Relaxed point defects in Cu2CdGeSeS3 (Cm)

Each is one defect in a periodic cell, named by the atoms that it adds and removes. Nearby atoms may have rearranged, and its site needn't be the most stable one. Unless it was free, the lattice is the bulk crystal's, which may come from another functional.

One interstitial As atom (AsCd6Cu12Ge6S18Se6, charge -3), loosely relaxed in r2SCAN:
49
Lattice="3.8793 -7.861 -5.3175 3.9934 -7.861 5.3078 -7.8726 -7.861 0.0097" pbc="T T T"
S -2.009 -13.524 -4.293
S 1.884 -9.537 -4.221
Cd -1.974 -15.659 -3.049
Cd 2.012 -11.673 -2.917
Ge 1.904 -7.78 -2.812
Ge -1.824 -11.854 -2.698
Cd -1.893 -8.357 -2.486
Ge 1.749 -14.552 -1.894
S 0.014 -16.1 -1.633
S 4.191 -11.707 -1.459
Se -0.082 -19.675 -1.418
S -3.778 -11.874 -1.44
Se 3.809 -7.852 -1.427
Se 3.769 -15.848 -1.321
S 0.228 -7.835 -1.313
Se -0.181 -3.857 -1.302
Se -4.233 -7.98 -1.143
Se 0.17 -11.919 -1.005
Cu 4.28 -13.733 -0.277
Cu -3.899 -5.762 -0.15
Cu 0.033 -21.69 -0.1
Cu -4.102 -13.671 -0.122
Cu 3.922 -9.885 -0.074
Cu -0.102 -5.977 -0.057
Cu 3.926 -17.865 0.005
Cu -0.047 -17.687 0.025
Cu -3.7 -10.133 -0.026
Cu 0.068 -9.725 0.042
Cu 0.011 -1.852 0.009
Cu -0.56 -14.831 0.053
As 2.183 -12.888 0.527
S -5.823 -10.006 0.996
S 1.928 -17.989 1.095
S 6.004 -13.844 1.134
S -1.902 -9.486 1.067
S -2.026 -5.965 1.097
S 1.861 -5.597 1.06
S -2.027 -17.484 1.153
S -2.288 -13.948 1.175
S 2.058 -9.581 1.196
S 0.992 -14.37 1.608
Cd -1.789 -11.611 2.239
Ge 2 -11.487 2.441
Ge -5.829 -11.681 2.453
Cd -1.898 -19.578 2.559
Ge -2.016 -15.699 2.59
Cd 2.004 -7.524 2.647
S 0.214 -11.73 3.86
S -3.772 -15.736 4.007

One interstitial As atom (AsCd6Cu12Ge6S18Se6, charge -1), relaxed in r2SCAN:
49
Lattice="3.8793 -7.861 -5.3175 3.9934 -7.861 5.3078 -7.8726 -7.861 0.0097" pbc="T T T"
S -2.017 -13.658 -4.755
S 1.91 -9.697 -4.095
Ge -2.99 -11.841 -3.691
Cd -2 -15.399 -2.88
Cd -5.501 -11.796 -2.663
Cd 1.851 -11.813 -2.665
Ge 5.719 -11.761 -2.728
Ge 1.901 -7.888 -2.713
Ge 1.918 -15.61 -2.648
As -2.077 -12.703 -1.656
S 0.089 -15.552 -1.361
Se -0.263 -19.648 -1.339
S 4.005 -11.785 -1.274
Se -4.017 -8.044 -1.273
S 0.116 -7.851 -1.316
Se 0.003 -3.942 -1.33
Se 3.8 -15.644 -1.214
Se 3.763 -7.837 -1.235
Se -0.089 -11.636 -0.91
S -3.837 -11.847 -0.556
Cu -0.17 -21.883 -0.201
Cu -0.027 -17.451 -0.157
Cu -3.76 -5.888 -0.209
Cu 4.103 -17.804 -0.121
Cu 3.999 -9.911 -0.004
Cu -0.081 -5.983 -0.047
Cu 3.996 -13.602 0.08
Cu -0.016 -1.962 0.053
Cu 0.119 -13.854 0.177
Cu 0.025 -9.507 0.208
Cu -4.061 -13.918 0.438
Cu -3.965 -9.814 0.37
S 2.042 -17.833 0.817
S -1.938 -17.529 1.136
S 5.923 -13.987 1.196
S 2.042 -10.035 1.157
S -1.994 -6.024 1.191
S -1.937 -14.029 1.339
S 2.065 -13.667 1.281
S -6.018 -9.908 1.324
S 1.746 -5.737 1.282
S -1.941 -9.553 1.355
Cd 2.084 -15.965 2.477
Ge 2.107 -11.817 2.55
Cd 2.017 -7.913 2.543
Ge -1.943 -15.857 2.621
Cd -1.865 -11.813 2.628
S -3.769 -15.921 3.937
S 0.343 -11.808 3.931

One interstitial As atom (AsCd6Cu12Ge6S18Se6, charge +1), loosely relaxed in r2SCAN:
49
Lattice="3.8793 -7.861 -5.3175 3.9934 -7.861 5.3078 -7.8726 -7.861 0.0097" pbc="T T T"
S -2.098 -13.532 -4.216
S 1.876 -9.573 -4.162
Cd -2.044 -15.671 -2.882
Ge -2.144 -11.81 -2.799
Cd 1.983 -11.733 -2.813
Ge 1.899 -7.812 -2.749
Cd -1.96 -8.177 -2.324
S 0.064 -15.813 -1.501
Se 3.854 -15.8 -1.475
S 4.121 -11.783 -1.388
Se -0.153 -19.613 -1.3
S -3.855 -11.784 -1.348
Se -0.248 -11.793 -1.347
Se 3.767 -7.832 -1.294
Se -4.2 -7.778 -1.166
S 0.226 -7.84 -1.235
Se -0.189 -3.861 -1.22
Cu 0.006 -13.956 -0.143
Cu 3.911 -13.743 -0.142
Cu -0.071 -21.687 -0.027
Cu -0.007 -17.56 -0.015
Cu -3.867 -13.638 -0.026
Cu -3.9 -9.929 -0.049
Cu 3.949 -9.937 -0.007
Cu -0.004 -5.959 0.014
Cu -0.001 -1.796 0.034
Cu 3.889 -17.717 0.067
Cu 0.094 -9.747 0.063
Cu -3.94 -5.691 0.055
As 1.88 -12.528 0.594
S 1.995 -14.682 0.843
S 1.983 -5.534 1.045
S -1.976 -17.449 1.15
S -1.93 -13.908 1.141
S 5.851 -13.899 1.144
S -5.884 -9.951 1.113
S -1.956 -9.632 1.101
S -1.978 -6.041 1.147
S 1.91 -17.87 1.192
S 2.04 -9.676 1.243
Cd -1.957 -19.596 2.525
Cd -1.868 -11.754 2.528
Ge -5.86 -11.691 2.519
Ge -1.983 -7.854 2.495
Cd 2.171 -7.521 2.502
Ge -1.976 -15.681 2.56
Ge 1.923 -11.447 2.706
S -3.717 -15.686 3.998
S 0.158 -11.692 4.061

One interstitial As atom (AsCd6Cu12Ge6S18Se6, charge -2, atomic moments summing to 0.8 μB), loosely relaxed in r2SCAN:
49
Lattice="3.8793 -7.861 -5.3175 3.9934 -7.861 5.3078 -7.8726 -7.861 0.0097" pbc="T T T"
S -2.08 -13.708 -4.144
S 1.995 -9.706 -4.097
Cd -1.863 -15.905 -2.82
Ge -2.033 -11.913 -2.783
Ge 1.891 -7.861 -2.777
Cd 2.092 -11.867 -2.669
S 0.142 -15.711 -1.364
S -3.749 -11.774 -1.359
S 0.085 -7.859 -1.414
Se 3.811 -7.837 -1.362
Se -0.283 -19.666 -1.312
Se -0.189 -11.804 -1.304
Se -3.964 -7.886 -1.329
Se -0.284 -3.899 -1.314
S 3.98 -11.419 -1.047
Se 3.409 -15.822 -0.328
Cu -0.068 -17.573 -0.055
Cu -3.69 -13.688 -0.101
Cu 3.865 -13.453 -0.066
Cu -0.154 -9.691 -0.116
Cu -4.06 -5.807 -0.097
Cu -0.023 -21.693 -0.025
Cu 0.037 -13.884 -0.043
Cu -3.983 -9.943 0.034
Cu 0.053 -1.876 -0.017
Cu -0.097 -6.052 0.097
Cu 4.044 -18.057 0.163
Cu 3.748 -9.614 0.27
S 2.053 -5.55 0.543
S -2.168 -5.956 1.045
S 1.893 -18.067 1.108
S -2.014 -17.467 1.215
S -1.892 -13.924 1.197
S 5.9 -13.908 1.166
S 1.883 -13.408 1.21
S -5.939 -10.153 1.191
S 1.703 -9.9 1.207
S -2.033 -9.577 1.153
Cd 2.581 -7.679 2.099
Cd 2.11 -15.752 2.266
Cd -2.046 -11.699 2.493
Cd -1.924 -19.657 2.616
Ge -1.867 -15.706 2.612
Ge 1.825 -11.663 2.577
Ge -1.771 -7.728 2.62
Ge 1.728 -4.244 2.57
As 0.461 -6.519 2.979
S 0.047 -11.79 3.947
S -3.624 -15.717 4.011

One interstitial As atom (AsCd6Cu12Ge6S18Se6, atomic moments summing to 0.7 μB), loosely relaxed in r2SCAN:
49
Lattice="3.8793 -7.861 -5.3175 3.9934 -7.861 5.3078 -7.8726 -7.861 0.0097" pbc="T T T"
S -2.091 -13.511 -4.248
S 1.871 -9.585 -4.137
Cd -2.029 -15.652 -2.933
Ge -2.114 -11.794 -2.814
Ge 1.901 -7.805 -2.751
Cd 1.983 -11.737 -2.739
Cd -1.967 -8.254 -2.242
S 0.056 -15.802 -1.534
Se 3.821 -15.764 -1.451
S -3.852 -11.788 -1.376
S 4.154 -11.766 -1.38
Se -0.141 -19.608 -1.335
Se -0.266 -11.824 -1.321
Se 3.793 -7.834 -1.322
S 0.246 -7.822 -1.22
Se -0.172 -3.84 -1.221
Se -4.238 -7.774 -1.139
Cu 0.005 -17.559 -0.058
Cu -0.054 -14.036 -0.061
Cu 3.937 -13.752 -0.084
Cu -3.879 -9.946 -0.064
Cu -0.07 -21.674 -0.048
Cu 3.9 -17.705 0.048
Cu -3.886 -13.642 -0.046
Cu 3.948 -9.914 -0.015
Cu 0.104 -9.751 0.037
Cu -0.003 -5.933 0.024
Cu -3.915 -5.667 0.043
Cu -0.019 -1.775 0.038
As 1.917 -12.601 0.624
S 1.904 -14.763 0.977
S 1.99 -5.524 1.049
S -1.959 -17.445 1.132
S 5.86 -13.899 1.137
S -5.877 -9.94 1.078
S -1.943 -9.623 1.082
S 1.912 -17.865 1.168
S -1.974 -13.91 1.154
S 2.04 -9.664 1.24
S -1.971 -6.027 1.156
Cd -1.962 -19.59 2.51
Ge -5.868 -11.661 2.504
Cd -1.83 -11.747 2.518
Ge -1.986 -7.852 2.493
Cd 2.109 -7.521 2.502
Ge -1.995 -15.688 2.559
Ge 1.958 -11.468 2.656
S -3.751 -15.682 3.982
S 0.192 -11.677 4.039
